Relaxed structures: Pm-3m YZn(100) on Fm-3m CaO(100)

1 cell of YZn(100) on 1 of CaO(100), with [001] along [011]; the film is strained by −4.6% and −4.6% in the plane and +5.1% along its normal. The learned potential PET-MAD placed the film on the substrate, for up to three pairs of terminations. DFT then relaxed up to 6 Å on each side of the interface, with the rest of the substrate held and the rest of the film rigid, and the same atoms of each slab alone.

The interface (8 Ca, 8 O, 4 Y and 4 Zn atoms), relaxed in r2SCAN+rVV10:
24
Lattice="3.3892 0 0 0 3.3892 0 0 0 44.8" pbc="T T F"
Ca 1.695 1.692 6.508
O 3.389 3.386 6.539
O 1.694 1.694 8.884
Ca 0.001 3.388 8.874
O 0 0 11.266
Ca 1.695 1.695 11.266
Ca 0 0 13.662
O 1.695 1.695 13.662
O 0 0 16.059
Ca 1.695 1.695 16.059
Ca 0 0 18.455
O 1.695 1.695 18.455
O 0.001 0.001 20.846
Ca 1.696 1.695 20.836
Ca 0.001 0.002 23.246
O 1.696 1.696 23.163
Zn 1.696 1.697 25.285
Y 0.002 0.003 27.213
Zn 1.697 1.698 29.104
Y 0.002 0.004 30.973
Zn 1.697 1.698 32.84
Y 0.001 0.002 34.677
Zn 1.695 1.697 36.59
Y 3.388 3.386 38.34

The strained slab of Pm-3m YZn(100) alone (4 Y and 4 Zn atoms), relaxed in r2SCAN+rVV10:
8
Lattice="3.3892 0 0 0 3.3892 0 0 0 25.92" pbc="T T F"
Zn 1.696 1.699 6.427
Y 0.002 0.004 8.253
Zn 1.697 1.699 10.153
Y 0.002 0.005 12.025
Zn 1.697 1.7 13.891
Y 0.001 0.004 15.729
Zn 1.695 1.698 17.641
Y 3.388 3.388 19.391

The interface (8 Ca, 8 O, 4 Y and 4 Zn atoms), relaxed in r2SCAN+rVV10:
24
Lattice="3.3892 0 0 0 3.3892 0 0 0 46.08" pbc="T T F"
Ca 1.695 1.692 7.017
O 3.389 3.386 7.048
O 1.694 1.694 9.393
Ca 0.001 3.388 9.383
O 0 0 11.775
Ca 1.695 1.695 11.775
Ca 0 0 14.171
O 1.695 1.695 14.171
O 0 0 16.568
Ca 1.695 1.695 16.568
Ca 0 0 18.964
O 1.695 1.695 18.964
Ca 1.696 1.695 21.349
O 0.002 0.001 21.355
Ca 0.004 0.001 23.711
O 1.698 1.695 23.783
Y 1.7 1.695 26.253
Zn 0.006 0 27.985
Y 1.701 1.696 29.843
Zn 0.007 0.001 31.697
Y 1.702 1.696 33.563
Zn 0.009 0.002 35.436
Y 1.701 1.691 37.297
Zn 0.008 3.387 39.06

The strained slab of Pm-3m YZn(100) alone (4 Y and 4 Zn atoms), relaxed in r2SCAN+rVV10:
8
Lattice="3.3892 0 0 0 3.3892 0 0 0 25.92" pbc="T T F"
Y 1.709 1.694 6.588
Zn 0.015 0 8.32
Y 1.71 1.695 10.182
Zn 0.016 0.001 12.031
Y 1.71 1.695 13.897
Zn 0.018 0.001 15.77
Y 1.71 1.691 17.631
Zn 0.016 3.387 19.395
